Relaxed structures: Ag(111) on TeO2(101) (paratellurite structure)

The metal film is strained to fit the substrate, and the learned potential PET-MAD placed it. DFT then relaxed the substrate's upper half and the film's two nearest planes, with the rest of the film rigid.

The substrate's slab alone (24 O and 12 Te atoms), relaxed in r2SCAN+rVV10:
36
Lattice="0 4.7876 0 -9.0077 0 0 0 0 31.4197" pbc="T T F"
O -5.053 0.873 5.5
Te -6.805 0.039 5.586
O -8.861 4.063 5.708
O -2.329 0.701 5.995
Te -3.59 2.063 6.303
O -7.541 1.398 6.652
O -6.134 3.712 7.035
Te -0.887 4.584 7.188
O -2.133 3.184 7.422
O -4.24 1.671 8.042
Te -6.954 2.504 8.329
O -8.699 3.139 8.345
Te -3.885 0.102 9.475
O -2.103 0.656 9.65
O -6.538 4.107 9.624
O -8.51 1.106 10.205
Te -0.969 2.279 10.493
O -4.771 1.241 10.691
O -3.421 3.659 11.153
Te -7.202 4.657 11.335
O -8.684 3.5 11.61
O -1.656 1.711 12.178
O -6.091 3.039 12.158
Te -4.302 2.49 12.337
Te -1.244 0.112 13.473
O -8.506 0.743 13.464
O -3.966 4.048 13.781
O -6.07 0.782 14.394
Te -7.313 2.184 14.626
O -2.067 1.319 14.766
O -0.668 3.788 15.152
Te -4.614 4.447 15.517
O -5.88 3.089 15.829
O -8.351 1.665 16.1
Te -1.4 2.429 16.22
O -3.154 3.257 16.319

The strained film alone (24 Ag atoms), relaxed in r2SCAN+rVV10:
24
Lattice="0 4.7876 0 -9.0077 0 0 0 0 31.4197" pbc="T T F"
Ag -7.883 0.726 18.6
Ag -4.88 0.726 18.6
Ag -1.878 0.726 18.6
Ag -6.381 3.12 18.6
Ag -3.379 3.12 18.6
Ag -0.376 3.12 18.6
Ag -6.382 0.039 20.937
Ag -3.379 0.039 20.937
Ag -0.377 0.039 20.937
Ag -7.883 2.433 20.937
Ag -4.88 2.433 20.937
Ag -1.878 2.433 20.937
Ag -6.379 1.739 23.28
Ag -3.376 1.739 23.28
Ag -0.374 1.739 23.28
Ag -7.88 4.133 23.28
Ag -4.877 4.133 23.28
Ag -1.875 4.133 23.28
Ag -7.88 0.941 25.633
Ag -4.877 0.941 25.633
Ag -1.875 0.941 25.633
Ag -6.379 3.335 25.633
Ag -3.376 3.335 25.633
Ag -0.373 3.335 25.633
